Relaxed structures from a DFT study of SiF4 adsorbed on bare W(110)

They can include metastable forms and reference structures, such as a clean host or a free molecule. Learned potentials proposed many of the starting structures, and made any amorphous part.

A slab (F4SiW64), relaxed in r2SCAN+rVV10 with the first 32 atoms held:
69
Lattice="10.9511 0 0 -3.6504 10.3248 0 0 0 24" pbc="T T F"
W 0.913 1.291 5
W 3.65 1.291 5
W 6.388 1.291 5
W 9.126 1.291 5
W 0 3.872 5
W 2.738 3.872 5
W 5.476 3.872 5
W 8.213 3.872 5
W -0.913 6.453 5
W 1.825 6.453 5
W 4.563 6.453 5
W 7.301 6.453 5
W -1.825 9.034 5
W 0.913 9.034 5
W 3.65 9.034 5
W 6.388 9.034 5
W 0 0 7.235
W 2.738 0 7.235
W 5.476 0 7.235
W 8.213 0 7.235
W -0.913 2.581 7.235
W 1.825 2.581 7.235
W 4.563 2.581 7.235
W 7.301 2.581 7.235
W -1.825 5.162 7.235
W 0.913 5.162 7.235
W 3.65 5.162 7.235
W 6.388 5.162 7.235
W -2.738 7.744 7.235
W 0 7.744 7.235
W 2.738 7.744 7.235
W 5.476 7.744 7.235
W 7.315 6.473 9.443
W 0.908 1.29 9.472
W 3.643 1.283 9.466
W 6.379 1.3 9.483
W 9.1 1.306 9.491
W -0.001 3.872 9.469
W 2.747 3.867 9.483
W 5.486 3.851 9.501
W 8.206 3.886 9.474
W 1.831 6.448 9.479
W 4.571 6.445 9.487
W -0.908 6.456 9.473
W -1.823 9.039 9.48
W 0.912 9.031 9.475
W 3.653 9.032 9.47
W 6.384 9.038 9.473
W -0.899 2.586 11.616
W 1.817 2.574 11.617
W -1.822 5.16 11.628
W 0.896 5.162 11.633
W -0.004 7.736 11.637
W 5.472 7.74 11.638
W 8.198 7.725 11.621
W 2.728 7.755 11.63
W -0.924 10.32 11.628
W 1.817 10.301 11.609
W 4.564 10.29 11.624
W 7.295 10.321 11.637
W 4.559 2.554 11.677
W 3.603 5.205 11.687
W 6.405 5.152 11.668
W 7.34 2.574 11.882
F 7.429 2.342 13.758
Si 5.362 4.503 13.833
F 4.793 2.918 13.915
F 3.823 5.147 13.986
F 5.924 4.694 15.297

A slab (F4SiW64), relaxed in rev-vdW-DF2 with the first 32 atoms held:
69
Lattice="10.9873 0 0 -3.6624 10.3589 0 0 0 24.0792" pbc="T T F"
W 0.916 1.295 5.016
W 3.662 1.295 5.016
W 6.409 1.295 5.016
W 9.156 1.295 5.016
W 0 3.885 5.016
W 2.747 3.885 5.016
W 5.494 3.885 5.016
W 8.24 3.885 5.016
W -0.916 6.474 5.016
W 1.831 6.474 5.016
W 4.578 6.474 5.016
W 7.325 6.474 5.016
W -1.831 9.064 5.016
W 0.916 9.064 5.016
W 3.662 9.064 5.016
W 6.409 9.064 5.016
W 0 0 7.259
W 2.747 0 7.259
W 5.494 0 7.259
W 8.24 0 7.259
W -0.916 2.59 7.259
W 1.831 2.59 7.259
W 4.578 2.59 7.259
W 7.325 2.59 7.259
W -1.831 5.179 7.259
W 0.916 5.179 7.259
W 3.662 5.179 7.259
W 6.409 5.179 7.259
W -2.747 7.77 7.259
W 0 7.77 7.259
W 2.747 7.77 7.259
W 5.494 7.77 7.259
W 0.921 1.302 9.507
W 3.664 1.288 9.502
W 6.411 1.295 9.497
W 9.153 1.3 9.501
W -0.007 3.884 9.502
W 2.738 3.872 9.49
W 5.489 3.892 9.511
W 8.222 3.897 9.512
W -0.916 6.476 9.497
W 1.84 6.472 9.511
W 4.573 6.467 9.525
W 7.315 6.481 9.517
W -1.825 9.063 9.501
W 0.934 9.051 9.512
W 3.672 9.057 9.517
W 6.429 9.091 9.464
W 4.567 2.562 11.649
W 0.893 5.16 11.649
W 5.505 0.007 11.663
W 8.251 0.011 11.668
W 1.818 2.57 11.661
W 7.312 2.59 11.667
W 10.063 2.589 11.672
W 3.632 5.136 11.678
W -1.828 5.193 11.663
W -2.74 7.783 11.668
W 0.004 7.757 11.667
W 5.518 7.804 11.682
W -0.914 10.35 11.672
W 7.321 10.353 11.656
W 6.457 5.165 11.787
W 2.717 7.809 11.787
F 3.781 5.347 13.899
F 6.164 5.482 13.876
Si 4.775 6.754 13.893
F 3.116 7.639 13.878
F 5.012 7.086 15.435

A slab (F4SiW64), relaxed in vdW-DF2 with the first 32 atoms held:
69
Lattice="11.2424 0 0 -3.7475 10.5994 0 0 0 24.6384" pbc="T T F"
W 0.937 1.325 5.133
W 3.747 1.325 5.133
W 6.558 1.325 5.133
W 9.369 1.325 5.133
W 0 3.975 5.133
W 2.811 3.975 5.133
W 5.622 3.975 5.133
W 8.431 3.975 5.133
W -0.937 6.625 5.133
W 1.873 6.625 5.133
W 4.684 6.625 5.133
W 7.495 6.625 5.133
W -1.874 9.274 5.133
W 0.937 9.274 5.133
W 3.747 9.274 5.133
W 6.558 9.274 5.133
W 0 0 7.427
W 2.811 0 7.427
W 5.622 0 7.427
W 8.431 0 7.427
W -0.937 2.65 7.427
W 1.873 2.65 7.427
W 4.684 2.65 7.427
W 7.495 2.65 7.427
W -1.874 5.299 7.427
W 0.937 5.299 7.427
W 3.747 5.299 7.427
W 6.558 5.299 7.427
W -2.811 7.95 7.427
W 0 7.95 7.427
W 2.811 7.95 7.427
W 5.622 7.95 7.427
W 0.942 1.332 9.731
W 3.748 1.319 9.726
W 6.56 1.324 9.719
W 9.366 1.33 9.725
W -0.006 3.974 9.726
W 2.802 3.962 9.713
W 5.618 3.981 9.735
W 8.413 3.988 9.735
W -0.938 6.626 9.719
W 1.881 6.624 9.735
W 7.482 6.631 9.744
W -1.868 9.274 9.725
W 0.955 9.261 9.735
W 3.758 9.264 9.744
W 6.578 9.302 9.687
W 4.679 6.617 9.76
W 5.634 0.011 11.936
W 8.45 0.009 11.936
W 1.857 2.626 11.937
W 4.671 2.622 11.922
W 7.48 2.649 11.942
W 10.296 2.648 11.948
W 3.711 5.248 11.947
W -1.868 5.315 11.936
W 0.915 5.277 11.922
W 0.004 7.935 11.942
W -2.808 7.969 11.936
W -0.935 10.59 11.948
W 7.492 10.595 11.933
W 5.645 7.983 11.982
W 6.624 5.27 12.069
W 2.761 8.002 12.069
F 3.904 5.522 14.237
F 6.333 5.629 14.193
F 3.197 7.846 14.195
Si 4.904 6.936 14.259
F 5.123 7.242 15.823

A slab (F4SiW64), relaxed in rev-vdW-DF2 with the first 32 atoms held:
69
Lattice="10.9873 0 0 -3.6624 10.3589 0 0 0 24.0792" pbc="T T F"
W 0.916 1.295 5.016
W 3.662 1.295 5.016
W 6.409 1.295 5.016
W 9.156 1.295 5.016
W 0 3.885 5.016
W 2.747 3.885 5.016
W 5.494 3.885 5.016
W 8.24 3.885 5.016
W -0.916 6.474 5.016
W 1.831 6.474 5.016
W 4.578 6.474 5.016
W 7.325 6.474 5.016
W -1.831 9.064 5.016
W 0.916 9.064 5.016
W 3.662 9.064 5.016
W 6.409 9.064 5.016
W 0 0 7.259
W 2.747 0 7.259
W 5.494 0 7.259
W 8.24 0 7.259
W -0.916 2.59 7.259
W 1.831 2.59 7.259
W 4.578 2.59 7.259
W 7.325 2.59 7.259
W -1.831 5.179 7.259
W 0.916 5.179 7.259
W 3.662 5.179 7.259
W 6.409 5.179 7.259
W -2.747 7.77 7.259
W 0 7.77 7.259
W 2.747 7.77 7.259
W 5.494 7.77 7.259
W 0.913 1.296 9.502
W 3.663 1.284 9.505
W 6.402 1.297 9.51
W 9.145 1.299 9.505
W -0.007 3.892 9.496
W 2.754 3.884 9.514
W 5.479 3.871 9.508
W 8.232 3.888 9.512
W -0.91 6.473 9.503
W 1.845 6.469 9.507
W 4.58 6.475 9.509
W 7.337 6.49 9.486
W -1.829 9.069 9.506
W 0.92 9.061 9.509
W 3.661 9.063 9.507
W 6.407 9.068 9.501
W 1.778 2.557 11.644
W 10.072 2.582 11.645
W 5.476 0.005 11.673
W 4.587 2.568 11.702
W 7.328 2.583 11.718
W -1.797 5.182 11.709
W 0.925 5.169 11.659
W 3.638 5.18 11.74
W 6.44 5.236 11.661
W 2.76 7.748 11.676
W -2.748 7.792 11.65
W 0.016 7.773 11.668
W 5.496 7.779 11.678
W -0.919 10.346 11.67
W 4.568 10.349 11.666
W 7.317 10.349 11.675
F 4.059 3.816 13.356
Si 7.307 4.584 13.913
F 7.429 2.918 14.109
F 8.921 4.987 14.125
F 6.678 5.021 15.315

A slab (F4SiW64), relaxed in vdW-DF2 with the first 32 atoms held:
69
Lattice="11.2424 0 0 -3.7475 10.5994 0 0 0 24.6384" pbc="T T F"
W 0.937 1.325 5.133
W 3.747 1.325 5.133
W 6.558 1.325 5.133
W 9.369 1.325 5.133
W 0 3.975 5.133
W 2.811 3.975 5.133
W 5.622 3.975 5.133
W 8.431 3.975 5.133
W -0.937 6.625 5.133
W 1.873 6.625 5.133
W 4.684 6.625 5.133
W 7.495 6.625 5.133
W -1.874 9.274 5.133
W 0.937 9.274 5.133
W 3.747 9.274 5.133
W 6.558 9.274 5.133
W 0 0 7.427
W 2.811 0 7.427
W 5.622 0 7.427
W 8.431 0 7.427
W -0.937 2.65 7.427
W 1.873 2.65 7.427
W 4.684 2.65 7.427
W 7.495 2.65 7.427
W -1.874 5.299 7.427
W 0.937 5.299 7.427
W 3.747 5.299 7.427
W 6.558 5.299 7.427
W -2.811 7.95 7.427
W 0 7.95 7.427
W 2.811 7.95 7.427
W 5.622 7.95 7.427
W 0.934 1.326 9.727
W 3.75 1.313 9.729
W 6.552 1.327 9.734
W 9.358 1.33 9.728
W -0.007 3.983 9.718
W 2.819 3.975 9.742
W 5.607 3.963 9.74
W 8.421 3.978 9.739
W -0.931 6.622 9.728
W 1.888 6.619 9.73
W 4.688 6.622 9.736
W 7.505 6.64 9.711
W -1.872 9.28 9.73
W 0.941 9.27 9.734
W 3.746 9.274 9.73
W 6.555 9.279 9.725
W 5.599 0.004 11.949
W 1.809 2.608 11.916
W 10.304 2.642 11.922
W 0.946 5.288 11.936
W -2.808 7.98 11.923
W 0.019 7.955 11.944
W -0.941 10.584 11.946
W 4.671 10.589 11.943
W 4.697 2.607 11.976
W 7.504 2.633 11.985
W -1.832 5.304 11.972
W 3.712 5.314 12.014
W 6.6 5.369 11.955
W 2.829 7.926 11.951
W 5.629 7.961 11.951
W 7.486 10.588 11.951
F 4.181 3.912 13.652
Si 7.416 4.734 14.3
F 7.523 3.056 14.482
F 9.034 5.136 14.525
F 6.751 5.185 15.7
